Relaxed structures from a DFT study of an adlayer of atomic Cl on Si-terminated PtSi(011) (axes b < a < c)

They can include metastable forms and reference structures, such as a clean host or a free molecule. Learned potentials proposed many of the starting structures, and made any amorphous part.

A slab (Cl8Pt48Si48), relaxed in rev-vdW-DF2 with the first 48 atoms held:
104
Lattice="13.2958 0 0 -5.9615 11.8844 0 0 0 25" pbc="T T F"
Si 6.135 1.099 6
Si 12.101 1.52 6
Si 1.321 4.07 6
Si 7.286 4.491 6
Si -3.494 7.041 6
Si 2.472 7.462 6
Si 4.988 10.012 6
Si -2.342 10.433 6
Pt 3.877 0.831 6.859
Pt 8.06 2.352 6.859
Pt -0.938 3.802 6.859
Pt 3.245 5.323 6.859
Pt 7.544 6.773 6.859
Pt -1.569 8.294 6.859
Pt 2.729 9.744 6.859
Pt 6.912 11.265 6.859
Pt 10.164 0.376 7.21
Pt 1.167 1.826 7.21
Pt 5.35 3.347 7.21
Pt 9.648 4.797 7.21
Pt 0.535 6.318 7.21
Pt 4.834 7.768 7.21
Pt -4.279 9.289 7.21
Pt 0.019 10.739 7.21
Si 7.906 0.108 8.069
Si 10.422 2.658 8.069
Si 3.091 3.079 8.069
Si 5.607 5.629 8.069
Si -1.723 6.051 8.069
Si 0.793 8.601 8.069
Si 6.758 9.022 8.069
Si -4.021 11.572 8.069
Si 4.608 0.151 9.099
Si 7.124 2.701 9.099
Si -0.206 3.122 9.099
Si 2.31 5.672 9.099
Si 8.275 6.093 9.099
Si -2.505 8.643 9.099
Si 3.461 9.065 9.099
Si 5.977 11.615 9.099
Pt 0.567 0.984 9.958
Pt 4.866 2.433 9.958
Pt 9.049 3.955 9.958
Pt 0.051 5.405 9.958
Pt 4.234 6.926 9.958
Pt 8.533 8.376 9.958
Pt -0.58 9.897 9.958
Pt 3.719 11.347 9.958
Pt 6.939 0.469 10.268
Pt 11.178 1.956 10.269
Pt 2.124 3.44 10.268
Pt 6.363 4.927 10.268
Pt -2.689 6.412 10.268
Pt 1.549 7.899 10.268
Pt 5.792 9.383 10.269
Pt -3.266 10.87 10.268
Si 2.852 1.296 11.082
Si 8.935 1.643 11.082
Si -1.963 4.267 11.082
Si 4.12 4.615 11.082
Si 6.518 7.238 11.082
Si -0.694 7.587 11.082
Si 1.704 10.209 11.082
Si 7.788 10.558 11.082
Si -0.452 1.21 12.287
Si 5.526 1.625 12.288
Si 8.029 4.182 12.287
Si 0.711 4.596 12.287
Si 3.216 7.154 12.288
Si 9.192 7.567 12.287
Si -1.599 10.124 12.287
Si 4.379 10.538 12.287
Pt 10.502 0.963 13.068
Pt 1.539 2.39 13.066
Pt 5.687 3.933 13.068
Pt 10.021 5.361 13.068
Pt 0.873 6.904 13.067
Pt 5.207 8.333 13.068
Pt -3.941 9.876 13.067
Pt 0.392 11.303 13.068
Pt 3.571 0.421 13.173
Pt 7.831 1.896 13.173
Pt -1.243 3.393 13.173
Pt 3.016 4.867 13.172
Pt 7.238 6.364 13.173
Pt -1.798 7.838 13.173
Pt 2.424 9.335 13.172
Pt 6.684 10.809 13.173
Si 1.298 0.156 14.114
Si 3.797 2.715 14.114
Si 9.779 3.127 14.114
Si -1.016 5.686 14.114
Si 4.966 6.098 14.115
Si 7.465 8.658 14.115
Si 0.15 9.068 14.114
Si 2.651 11.629 14.114
Cl 0.905 0.35 16.131
Cl 4.148 2.45 16.13
Cl 9.387 3.323 16.131
Cl -0.666 5.425 16.131
Cl 4.573 6.291 16.131
Cl 7.817 8.395 16.131
Cl -0.243 9.265 16.131
Cl 3.002 11.364 16.131

A slab (Cl9Pt48Si48), relaxed in rev-vdW-DF2 with the first 48 atoms held:
105
Lattice="13.2958 0 0 -5.9615 11.8844 0 0 0 25" pbc="T T F"
Si 6.135 1.099 6
Si 12.101 1.52 6
Si 1.321 4.07 6
Si 7.286 4.491 6
Si -3.494 7.041 6
Si 2.472 7.462 6
Si 4.988 10.012 6
Si -2.342 10.433 6
Pt 3.877 0.831 6.859
Pt 8.06 2.352 6.859
Pt -0.938 3.802 6.859
Pt 3.245 5.323 6.859
Pt 7.544 6.773 6.859
Pt -1.569 8.294 6.859
Pt 2.729 9.744 6.859
Pt 6.912 11.265 6.859
Pt 10.164 0.376 7.21
Pt 1.167 1.826 7.21
Pt 5.35 3.347 7.21
Pt 9.648 4.797 7.21
Pt 0.535 6.318 7.21
Pt 4.834 7.768 7.21
Pt -4.279 9.289 7.21
Pt 0.019 10.739 7.21
Si 7.906 0.108 8.069
Si 10.422 2.658 8.069
Si 3.091 3.079 8.069
Si 5.607 5.629 8.069
Si -1.723 6.051 8.069
Si 0.793 8.601 8.069
Si 6.758 9.022 8.069
Si -4.021 11.572 8.069
Si 4.608 0.151 9.099
Si 7.124 2.701 9.099
Si -0.206 3.122 9.099
Si 2.31 5.672 9.099
Si 8.275 6.093 9.099
Si -2.505 8.643 9.099
Si 3.461 9.065 9.099
Si 5.977 11.615 9.099
Pt 0.567 0.984 9.958
Pt 4.866 2.433 9.958
Pt 9.049 3.955 9.958
Pt 0.051 5.405 9.958
Pt 4.234 6.926 9.958
Pt 8.533 8.376 9.958
Pt -0.58 9.897 9.958
Pt 3.719 11.347 9.958
Pt 6.938 0.468 10.261
Pt 11.182 1.976 10.29
Pt 2.126 3.43 10.259
Pt 6.362 4.929 10.277
Pt -2.674 6.412 10.257
Pt 1.544 7.901 10.307
Pt 5.788 9.386 10.264
Pt -3.264 10.867 10.27
Si 2.854 1.291 11.082
Si 8.932 1.649 11.082
Si -1.938 4.273 11.136
Si 4.118 4.617 11.071
Si 6.517 7.245 11.079
Si -0.697 7.575 11.106
Si 1.701 10.215 11.093
Si 7.782 10.565 11.081
Si 0.714 4.592 12.226
Si -0.463 1.23 12.298
Si 5.521 1.622 12.294
Si 7.975 4.165 12.272
Si 3.209 7.16 12.286
Si 9.181 7.572 12.26
Si -1.606 10.139 12.294
Si 4.38 10.556 12.286
Pt 9.946 5.311 12.895
Pt 1.535 2.39 13.045
Pt 10.511 0.986 13.079
Pt 5.665 3.935 13.072
Pt 0.87 6.864 13.136
Pt 5.198 8.346 13.063
Pt -3.958 9.88 13.059
Pt 0.399 11.307 13.051
Pt 3.561 0.421 13.178
Pt 7.827 1.893 13.168
Pt 3.014 4.873 13.156
Pt 7.214 6.37 13.171
Pt -1.786 7.889 13.157
Pt 2.434 9.339 13.18
Pt 6.677 10.819 13.172
Pt -1.2 3.45 13.284
Si 1.289 0.165 14.114
Si 3.786 2.714 14.114
Si 9.804 3.163 14.1
Si 4.952 6.108 14.114
Si 7.457 8.658 14.106
Si 0.17 9.06 14.113
Si 2.657 11.639 14.112
Si -0.492 5.428 14.522
Cl -2.059 6.503 15.554
Cl 0.889 0.371 16.128
Cl 4.095 2.481 16.14
Cl 9.302 3.404 16.091
Cl 4.536 6.309 16.124
Cl 7.829 8.382 16.121
Cl -0.162 9.356 16.13
Cl 3.023 11.383 16.127
Cl 0.611 4.766 16.159

A slab (Cl9Pt48Si48), relaxed in rev-vdW-DF2 with the first 48 atoms held:
105
Lattice="13.2958 0 0 -5.9615 11.8844 0 0 0 25" pbc="T T F"
Si 6.135 1.099 6
Si 12.101 1.52 6
Si 1.321 4.07 6
Si 7.286 4.491 6
Si -3.494 7.041 6
Si 2.472 7.462 6
Si 4.988 10.012 6
Si -2.342 10.433 6
Pt 3.877 0.831 6.859
Pt 8.06 2.352 6.859
Pt -0.938 3.802 6.859
Pt 3.245 5.323 6.859
Pt 7.544 6.773 6.859
Pt -1.569 8.294 6.859
Pt 2.729 9.744 6.859
Pt 6.912 11.265 6.859
Pt 10.164 0.376 7.21
Pt 1.167 1.826 7.21
Pt 5.35 3.347 7.21
Pt 9.648 4.797 7.21
Pt 0.535 6.318 7.21
Pt 4.834 7.768 7.21
Pt -4.279 9.289 7.21
Pt 0.019 10.739 7.21
Si 7.906 0.108 8.069
Si 10.422 2.658 8.069
Si 3.091 3.079 8.069
Si 5.607 5.629 8.069
Si -1.723 6.051 8.069
Si 0.793 8.601 8.069
Si 6.758 9.022 8.069
Si -4.021 11.572 8.069
Si 4.608 0.151 9.099
Si 7.124 2.701 9.099
Si -0.206 3.122 9.099
Si 2.31 5.672 9.099
Si 8.275 6.093 9.099
Si -2.505 8.643 9.099
Si 3.461 9.065 9.099
Si 5.977 11.615 9.099
Pt 0.567 0.984 9.958
Pt 4.866 2.433 9.958
Pt 9.049 3.955 9.958
Pt 0.051 5.405 9.958
Pt 4.234 6.926 9.958
Pt 8.533 8.376 9.958
Pt -0.58 9.897 9.958
Pt 3.719 11.347 9.958
Pt 1.544 7.894 10.246
Pt 6.955 0.452 10.269
Pt 11.179 1.955 10.268
Pt 2.124 3.444 10.273
Pt 6.357 4.931 10.254
Pt -2.694 6.408 10.251
Pt 5.786 9.387 10.261
Pt -3.27 10.873 10.266
Si 2.847 1.302 11.079
Si 8.936 1.64 11.078
Si -1.961 4.266 11.075
Si 4.111 4.625 11.097
Si 6.505 7.246 11.083
Si -0.706 7.596 11.062
Si 7.782 10.561 11.079
Si 1.731 10.185 11.152
Si -0.458 1.218 12.291
Si 5.505 1.633 12.276
Si 8.034 4.191 12.274
Si 0.714 4.595 12.291
Si 3.205 7.167 12.287
Si 9.178 7.584 12.282
Si -1.616 10.152 12.263
Si 4.37 10.555 12.312
Pt 5.686 3.943 13.024
Pt 10.023 5.378 13.037
Pt 0.838 6.929 12.996
Pt 5.215 8.328 13.048
Pt 10.491 0.981 13.069
Pt 7.811 1.917 13.15
Pt 1.53 2.403 13.076
Pt -1.822 7.858 13.15
Pt -3.949 9.893 13.058
Pt 0.371 11.337 13.056
Pt 3.551 0.436 13.17
Pt -1.247 3.402 13.173
Pt 3.009 4.888 13.201
Pt 7.243 6.358 13.154
Pt 6.677 10.816 13.17
Pt 2.425 9.379 13.32
Si 1.286 0.165 14.12
Si 3.794 2.731 14.113
Si 9.765 3.151 14.099
Si -1.03 5.706 14.086
Si 4.983 6.073 14.139
Si 7.466 8.665 14.104
Si 0.072 9.126 14.09
Si 2.618 11.704 14.168
Cl 2.904 8.447 15.541
Cl 0.9 0.35 16.137
Cl 4.18 2.404 16.111
Cl 9.364 3.431 16.101
Cl -0.652 5.477 16.097
Cl 7.841 8.399 16.112
Cl -0.418 9.309 16.078
Cl 5.021 5.972 16.192
Cl 2.854 11.75 16.205

A slab (Cl12Pt48Si48), relaxed in rev-vdW-DF2 with the first 48 atoms held:
108
Lattice="13.2958 0 0 -5.9615 11.8844 0 0 0 25" pbc="T T F"
Si 6.135 1.099 6
Si 12.101 1.52 6
Si 1.321 4.07 6
Si 7.286 4.491 6
Si -3.494 7.041 6
Si 2.472 7.462 6
Si 4.988 10.012 6
Si -2.342 10.433 6
Pt 3.877 0.831 6.859
Pt 8.06 2.352 6.859
Pt -0.938 3.802 6.859
Pt 3.245 5.323 6.859
Pt 7.544 6.773 6.859
Pt -1.569 8.294 6.859
Pt 2.729 9.744 6.859
Pt 6.912 11.265 6.859
Pt 10.164 0.376 7.21
Pt 1.167 1.826 7.21
Pt 5.35 3.347 7.21
Pt 9.648 4.797 7.21
Pt 0.535 6.318 7.21
Pt 4.834 7.768 7.21
Pt -4.279 9.289 7.21
Pt 0.019 10.739 7.21
Si 7.906 0.108 8.069
Si 10.422 2.658 8.069
Si 3.091 3.079 8.069
Si 5.607 5.629 8.069
Si -1.723 6.051 8.069
Si 0.793 8.601 8.069
Si 6.758 9.022 8.069
Si -4.021 11.572 8.069
Si 4.608 0.151 9.099
Si 7.124 2.701 9.099
Si -0.206 3.122 9.099
Si 2.31 5.672 9.099
Si 8.275 6.093 9.099
Si -2.505 8.643 9.099
Si 3.461 9.065 9.099
Si 5.977 11.615 9.099
Pt 0.567 0.984 9.958
Pt 4.866 2.433 9.958
Pt 9.049 3.955 9.958
Pt 0.051 5.405 9.958
Pt 4.234 6.926 9.958
Pt 8.533 8.376 9.958
Pt -0.58 9.897 9.958
Pt 3.719 11.347 9.958
Pt 6.97 0.456 10.283
Pt 11.172 1.965 10.267
Pt 2.134 3.446 10.261
Pt 6.347 4.949 10.316
Pt -2.688 6.396 10.285
Pt 1.545 7.894 10.256
Pt 5.8 9.384 10.263
Pt -3.27 10.898 10.326
Si 2.886 1.316 11.133
Si 8.919 1.68 11.112
Si -1.958 4.257 11.096
Si 4.099 4.621 11.122
Si 6.54 7.252 11.125
Si -0.712 7.611 11.062
Si 7.777 10.558 11.103
Si 1.739 10.186 11.153
Si -0.517 1.196 12.237
Si 5.557 1.642 12.22
Si 8.011 4.226 12.225
Si 9.211 7.593 12.218
Si 0.725 4.593 12.265
Si 3.135 7.149 12.266
Si -1.618 10.198 12.268
Si 4.368 10.482 12.258
Pt 10.439 0.877 12.893
Pt 1.46 2.322 12.884
Pt 5.14 8.24 12.886
Pt 0.792 6.932 12.973
Pt 5.699 3.913 13.106
Pt 9.982 5.366 13.101
Pt -3.932 9.881 13.137
Pt 0.385 11.366 13.055
Pt 7.861 1.997 13.25
Pt -1.23 3.45 13.167
Pt 3.042 4.928 13.198
Pt -1.824 7.899 13.151
Pt 6.709 10.846 13.168
Pt 3.623 0.51 13.282
Pt 7.312 6.444 13.254
Pt 2.406 9.379 13.327
Si 1.342 0.187 14.115
Si -1.059 5.733 14.089
Si 5.05 6.091 14.138
Si 0.059 9.169 14.107
Si 2.634 11.727 14.158
Si 4.313 2.504 14.504
Si 9.374 3.476 14.482
Si 7.958 8.462 14.489
Cl 11.079 2.574 15.511
Cl 2.728 3.622 15.512
Cl 2.671 8.373 15.546
Cl 6.361 9.522 15.515
Cl 0.925 0.508 16.116
Cl -0.63 5.608 16.104
Cl 9.033 7.815 16.146
Cl -0.526 9.42 16.062
Cl 5.322 1.808 16.178
Cl 8.316 4.099 16.155
Cl 5.03 6.143 16.199
Cl 2.986 11.708 16.187

A slab (Cl12Pt48Si48), relaxed in rev-vdW-DF2 with the first 48 atoms held:
108
Lattice="13.2958 0 0 -5.9615 11.8844 0 0 0 25" pbc="T T F"
Si 6.135 1.099 6
Si 12.101 1.52 6
Si 1.321 4.07 6
Si 7.286 4.491 6
Si -3.494 7.041 6
Si 2.472 7.462 6
Si 4.988 10.012 6
Si -2.342 10.433 6
Pt 3.877 0.831 6.859
Pt 8.06 2.352 6.859
Pt -0.938 3.802 6.859
Pt 3.245 5.323 6.859
Pt 7.544 6.773 6.859
Pt -1.569 8.294 6.859
Pt 2.729 9.744 6.859
Pt 6.912 11.265 6.859
Pt 10.164 0.376 7.21
Pt 1.167 1.826 7.21
Pt 5.35 3.347 7.21
Pt 9.648 4.797 7.21
Pt 0.535 6.318 7.21
Pt 4.834 7.768 7.21
Pt -4.279 9.289 7.21
Pt 0.019 10.739 7.21
Si 7.906 0.108 8.069
Si 10.422 2.658 8.069
Si 3.091 3.079 8.069
Si 5.607 5.629 8.069
Si -1.723 6.051 8.069
Si 0.793 8.601 8.069
Si 6.758 9.022 8.069
Si -4.021 11.572 8.069
Si 4.608 0.151 9.099
Si 7.124 2.701 9.099
Si -0.206 3.122 9.099
Si 2.31 5.672 9.099
Si 8.275 6.093 9.099
Si -2.505 8.643 9.099
Si 3.461 9.065 9.099
Si 5.977 11.615 9.099
Pt 0.567 0.984 9.958
Pt 4.866 2.433 9.958
Pt 9.049 3.955 9.958
Pt 0.051 5.405 9.958
Pt 4.234 6.926 9.958
Pt 8.533 8.376 9.958
Pt -0.58 9.897 9.958
Pt 3.719 11.347 9.958
Pt 6.959 0.47 10.321
Pt 11.171 1.966 10.264
Pt 2.136 3.438 10.264
Pt 6.355 4.946 10.321
Pt -2.67 6.413 10.321
Pt 1.542 7.908 10.264
Pt 5.803 9.381 10.264
Pt -3.274 10.888 10.321
Si 2.897 1.304 11.124
Si 8.922 1.688 11.124
Si -1.957 4.258 11.103
Si 4.109 4.617 11.103
Si 6.564 7.246 11.124
Si -0.707 7.631 11.124
Si 1.711 10.2 11.103
Si 7.776 10.559 11.103
Si -0.516 1.191 12.241
Si 5.576 1.639 12.237
Si 8.02 4.233 12.237
Si 0.723 4.53 12.241
Si 3.151 7.133 12.241
Si 9.243 7.581 12.237
Si -1.609 10.175 12.238
Si 4.39 10.472 12.241
Pt 10.444 0.864 12.88
Pt 1.477 2.295 12.88
Pt 0.815 6.806 12.881
Pt 5.144 8.237 12.88
Pt 5.71 3.913 13.133
Pt 9.993 5.373 13.133
Pt -3.919 9.856 13.133
Pt 0.364 11.315 13.133
Pt -1.237 3.442 13.174
Pt 3.057 4.894 13.173
Pt 2.43 9.384 13.173
Pt 6.725 10.836 13.174
Pt 3.644 0.505 13.273
Pt 7.873 1.998 13.273
Pt 7.311 6.448 13.273
Pt -1.756 7.94 13.273
Si 1.359 0.169 14.111
Si -1.032 5.747 14.111
Si 5.026 6.111 14.111
Si 2.635 11.689 14.111
Si 4.3 2.511 14.504
Si 9.371 3.484 14.504
Si 7.967 8.453 14.505
Si -0.257 9.426 14.504
Cl 11.069 2.551 15.515
Cl 2.705 3.609 15.515
Cl 1.44 8.493 15.515
Cl 6.373 9.552 15.515
Cl 0.975 0.486 16.121
Cl -0.577 5.545 16.121
Cl 4.641 6.428 16.12
Cl 3.091 11.488 16.12
Cl 5.332 1.865 16.187
Cl 8.331 4.117 16.187
Cl 8.999 7.806 16.188
Cl -1.298 10.058 16.187

A slab (Cl12Pt48Si48), relaxed in rev-vdW-DF2 with the first 48 atoms held:
108
Lattice="13.2958 0 0 -5.9615 11.8844 0 0 0 25" pbc="T T F"
Si 6.135 1.099 6
Si 12.101 1.52 6
Si 1.321 4.07 6
Si 7.286 4.491 6
Si -3.494 7.041 6
Si 2.472 7.462 6
Si 4.988 10.012 6
Si -2.342 10.433 6
Pt 3.877 0.831 6.859
Pt 8.06 2.352 6.859
Pt -0.938 3.802 6.859
Pt 3.245 5.323 6.859
Pt 7.544 6.773 6.859
Pt -1.569 8.294 6.859
Pt 2.729 9.744 6.859
Pt 6.912 11.265 6.859
Pt 10.164 0.376 7.21
Pt 1.167 1.826 7.21
Pt 5.35 3.347 7.21
Pt 9.648 4.797 7.21
Pt 0.535 6.318 7.21
Pt 4.834 7.768 7.21
Pt -4.279 9.289 7.21
Pt 0.019 10.739 7.21
Si 7.906 0.108 8.069
Si 10.422 2.658 8.069
Si 3.091 3.079 8.069
Si 5.607 5.629 8.069
Si -1.723 6.051 8.069
Si 0.793 8.601 8.069
Si 6.758 9.022 8.069
Si -4.021 11.572 8.069
Si 4.608 0.151 9.099
Si 7.124 2.701 9.099
Si -0.206 3.122 9.099
Si 2.31 5.672 9.099
Si 8.275 6.093 9.099
Si -2.505 8.643 9.099
Si 3.461 9.065 9.099
Si 5.977 11.615 9.099
Pt 0.567 0.984 9.958
Pt 4.866 2.433 9.958
Pt 9.049 3.955 9.958
Pt 0.051 5.405 9.958
Pt 4.234 6.926 9.958
Pt 8.533 8.376 9.958
Pt -0.58 9.897 9.958
Pt 3.719 11.347 9.958
Pt 6.972 0.486 10.319
Pt 11.178 1.993 10.319
Pt 2.125 3.428 10.27
Pt 6.352 4.922 10.27
Pt -2.657 6.428 10.319
Pt 1.549 7.935 10.319
Pt 5.792 9.37 10.27
Pt -3.277 10.864 10.27
Si 2.871 1.292 11.071
Si 4.109 4.631 11.071
Si 6.538 7.235 11.071
Si 7.776 10.573 11.071
Si 8.925 1.676 11.179
Si -1.93 4.272 11.179
Si -0.704 7.618 11.178
Si 1.737 10.214 11.179
Si 7.953 4.206 12.184
Si 0.767 4.538 12.184
Si -1.676 10.148 12.184
Si 4.434 10.48 12.184
Si -0.47 1.247 12.27
Si 5.567 1.625 12.27
Si 3.198 7.19 12.27
Si 9.234 7.567 12.27
Pt 10.481 0.854 12.93
Pt 9.933 5.295 12.931
Pt 0.852 6.796 12.93
Pt 0.304 11.237 12.931
Pt 1.542 2.373 13.059
Pt 5.67 3.927 13.06
Pt 5.209 8.315 13.059
Pt -3.958 9.87 13.06
Pt 3.571 0.442 13.173
Pt 3.035 4.875 13.172
Pt 7.238 6.384 13.173
Pt 6.702 10.817 13.172
Pt 7.928 2.095 13.323
Pt -1.109 3.569 13.323
Pt -1.701 8.036 13.323
Pt 2.558 9.511 13.323
Si 1.297 0.164 14.118
Si 3.806 2.718 14.118
Si 4.964 6.106 14.118
Si 7.473 8.661 14.118
Si 9.376 3.627 14.518
Si -0.389 5.551 14.517
Si -0.253 9.569 14.517
Si 3.279 11.492 14.517
Cl 7.7 0.674 15.616
Cl 11.02 2.728 15.616
Cl -1.929 6.616 15.616
Cl 1.392 8.671 15.616
Cl 0.895 0.375 16.135
Cl 4.172 2.454 16.136
Cl 8.288 4.36 16.138
Cl 0.755 4.907 16.136
Cl 4.562 6.317 16.135
Cl 7.839 8.396 16.136
Cl -1.341 10.302 16.137
Cl 4.423 10.848 16.137

A slab (Cl12Pt48Si48), relaxed in rev-vdW-DF2 with the first 48 atoms held:
108
Lattice="13.2958 0 0 -5.9615 11.8844 0 0 0 25" pbc="T T F"
Si 6.135 1.099 6
Si 12.101 1.52 6
Si 1.321 4.07 6
Si 7.286 4.491 6
Si -3.494 7.041 6
Si 2.472 7.462 6
Si 4.988 10.012 6
Si -2.342 10.433 6
Pt 3.877 0.831 6.859
Pt 8.06 2.352 6.859
Pt -0.938 3.802 6.859
Pt 3.245 5.323 6.859
Pt 7.544 6.773 6.859
Pt -1.569 8.294 6.859
Pt 2.729 9.744 6.859
Pt 6.912 11.265 6.859
Pt 10.164 0.376 7.21
Pt 1.167 1.826 7.21
Pt 5.35 3.347 7.21
Pt 9.648 4.797 7.21
Pt 0.535 6.318 7.21
Pt 4.834 7.768 7.21
Pt -4.279 9.289 7.21
Pt 0.019 10.739 7.21
Si 7.906 0.108 8.069
Si 10.422 2.658 8.069
Si 3.091 3.079 8.069
Si 5.607 5.629 8.069
Si -1.723 6.051 8.069
Si 0.793 8.601 8.069
Si 6.758 9.022 8.069
Si -4.021 11.572 8.069
Si 4.608 0.151 9.099
Si 7.124 2.701 9.099
Si -0.206 3.122 9.099
Si 2.31 5.672 9.099
Si 8.275 6.093 9.099
Si -2.505 8.643 9.099
Si 3.461 9.065 9.099
Si 5.977 11.615 9.099
Pt 0.567 0.984 9.958
Pt 4.866 2.433 9.958
Pt 9.049 3.955 9.958
Pt 0.051 5.405 9.958
Pt 4.234 6.926 9.958
Pt 8.533 8.376 9.958
Pt -0.58 9.897 9.958
Pt 3.719 11.347 9.958
Pt 6.958 0.47 10.304
Pt 11.171 1.987 10.319
Pt 2.127 3.427 10.254
Pt 6.366 4.924 10.26
Pt -2.669 6.437 10.277
Pt 1.539 7.934 10.336
Pt 5.806 9.358 10.268
Pt -3.279 10.863 10.268
Si 2.868 1.29 11.065
Si 8.923 1.654 11.145
Si -1.939 4.289 11.13
Si 4.106 4.643 11.056
Si 7.775 10.563 11.068
Si 6.553 7.217 11.155
Si -0.713 7.607 11.167
Si 1.722 10.22 11.18
Si 0.741 4.541 12.172
Si -1.698 10.13 12.183
Si 4.404 10.574 12.209
Si -0.44 1.234 12.274
Si 5.554 1.623 12.258
Si 7.965 4.213 12.26
Si 3.149 7.234 12.254
Si 9.192 7.571 12.293
Pt 9.967 5.314 12.876
Pt 0.273 11.219 12.94
Pt 1.559 2.387 13.036
Pt 5.619 3.961 12.989
Pt 0.8 6.771 12.979
Pt 5.164 8.375 13.04
Pt 10.54 0.992 13.093
Pt 2.997 4.909 13.146
Pt -3.978 9.877 13.055
Pt 3.569 0.442 13.166
Pt 7.867 2.024 13.224
Pt 6.681 10.838 13.153
Pt -1.156 3.449 13.251
Pt 7.211 6.422 13.334
Pt -1.732 7.99 13.294
Pt 2.534 9.549 13.328
Si 1.297 0.174 14.111
Si 3.791 2.741 14.085
Si 4.852 6.196 14.098
Si 9.89 3.161 14.152
Si 7.428 8.724 14.174
Si -0.485 5.431 14.494
Si -0.274 9.514 14.492
Si 3.268 11.517 14.544
Cl 7.553 5.403 15.538
Cl 7.619 0.671 15.559
Cl -2.02 6.554 15.558
Cl 1.374 8.623 15.589
Cl 0.905 0.444 16.116
Cl 4.18 2.499 16.096
Cl 0.618 4.772 16.129
Cl 4.313 6.407 16.076
Cl -1.376 10.224 16.109
Cl 9.916 3.192 16.218
Cl 7.712 8.742 16.209
Cl 4.356 10.868 16.189

A slab (Cl14Pt48Si48), relaxed in rev-vdW-DF2 with the first 48 atoms held:
110
Lattice="13.2958 0 0 -5.9615 11.8844 0 0 0 25" pbc="T T F"
Si 6.135 1.099 6
Si 12.101 1.52 6
Si 1.321 4.07 6
Si 7.286 4.491 6
Si -3.494 7.041 6
Si 2.472 7.462 6
Si 4.988 10.012 6
Si -2.342 10.433 6
Pt 3.877 0.831 6.859
Pt 8.06 2.352 6.859
Pt -0.938 3.802 6.859
Pt 3.245 5.323 6.859
Pt 7.544 6.773 6.859
Pt -1.569 8.294 6.859
Pt 2.729 9.744 6.859
Pt 6.912 11.265 6.859
Pt 10.164 0.376 7.21
Pt 1.167 1.826 7.21
Pt 5.35 3.347 7.21
Pt 9.648 4.797 7.21
Pt 0.535 6.318 7.21
Pt 4.834 7.768 7.21
Pt -4.279 9.289 7.21
Pt 0.019 10.739 7.21
Si 7.906 0.108 8.069
Si 10.422 2.658 8.069
Si 3.091 3.079 8.069
Si 5.607 5.629 8.069
Si -1.723 6.051 8.069
Si 0.793 8.601 8.069
Si 6.758 9.022 8.069
Si -4.021 11.572 8.069
Si 4.608 0.151 9.099
Si 7.124 2.701 9.099
Si -0.206 3.122 9.099
Si 2.31 5.672 9.099
Si 8.275 6.093 9.099
Si -2.505 8.643 9.099
Si 3.461 9.065 9.099
Si 5.977 11.615 9.099
Pt 0.567 0.984 9.958
Pt 4.866 2.433 9.958
Pt 9.049 3.955 9.958
Pt 0.051 5.405 9.958
Pt 4.234 6.926 9.958
Pt 8.533 8.376 9.958
Pt -0.58 9.897 9.958
Pt 3.719 11.347 9.958
Pt 6.962 0.485 10.283
Pt 11.148 1.969 10.303
Pt 2.181 3.454 10.289
Pt 6.356 4.934 10.305
Pt -2.69 6.417 10.287
Pt 1.516 7.924 10.283
Pt 5.813 9.352 10.287
Pt -3.249 10.888 10.277
Si -1.946 4.272 11.087
Si 6.542 7.216 11.123
Si 1.73 10.218 11.105
Si 7.794 10.576 11.062
Si 2.954 1.282 11.208
Si 8.908 1.671 11.163
Si 4.117 4.642 11.175
Si -0.743 7.63 11.176
Si -0.538 1.228 12.185
Si 5.573 1.556 12.232
Si 7.989 4.234 12.226
Si 0.769 4.622 12.222
Si 3.202 7.168 12.191
Si 4.395 10.475 12.152
Si 9.261 7.594 12.281
Si -1.665 10.137 12.282
Pt 1.454 2.35 12.842
Pt 0.334 11.218 12.886
Pt 10.422 0.82 12.961
Pt 5.641 3.799 12.954
Pt 10.039 5.339 13.045
Pt 0.913 6.926 13.021
Pt -3.997 9.955 12.989
Pt -1.183 3.453 13.149
Pt 5.179 8.319 13.054
Pt 6.65 10.854 13.128
Pt 7.349 6.482 13.206
Pt 2.487 9.382 13.227
Pt 7.947 2.085 13.301
Pt 3.088 5.006 13.301
Pt -1.756 7.905 13.36
Pt 3.628 0.557 13.474
Si 1.227 0.274 14.08
Si -0.914 5.696 14.107
Si 7.413 8.748 14.14
Si 0.266 9.101 14.198
Si 4.252 2.652 14.541
Si 9.543 3.481 14.484
Si 4.44 6.617 14.538
Si 3.228 11.328 14.477
Cl 7.677 0.56 15.514
Cl 11.2 2.459 15.476
Cl 2.558 3.686 15.502
Cl 6.1 5.705 15.513
Cl -2.79 7.784 15.562
Cl -2.19 11.366 15.638
Cl 0.614 0.542 16.027
Cl -0.442 5.412 16.09
Cl 4.366 10.722 16.098
Cl 3.335 7.215 16.178
Cl 7.428 8.801 16.195
Cl 0.312 9.226 16.246
Cl 5.304 2.422 16.311
Cl 8.673 4.131 16.255
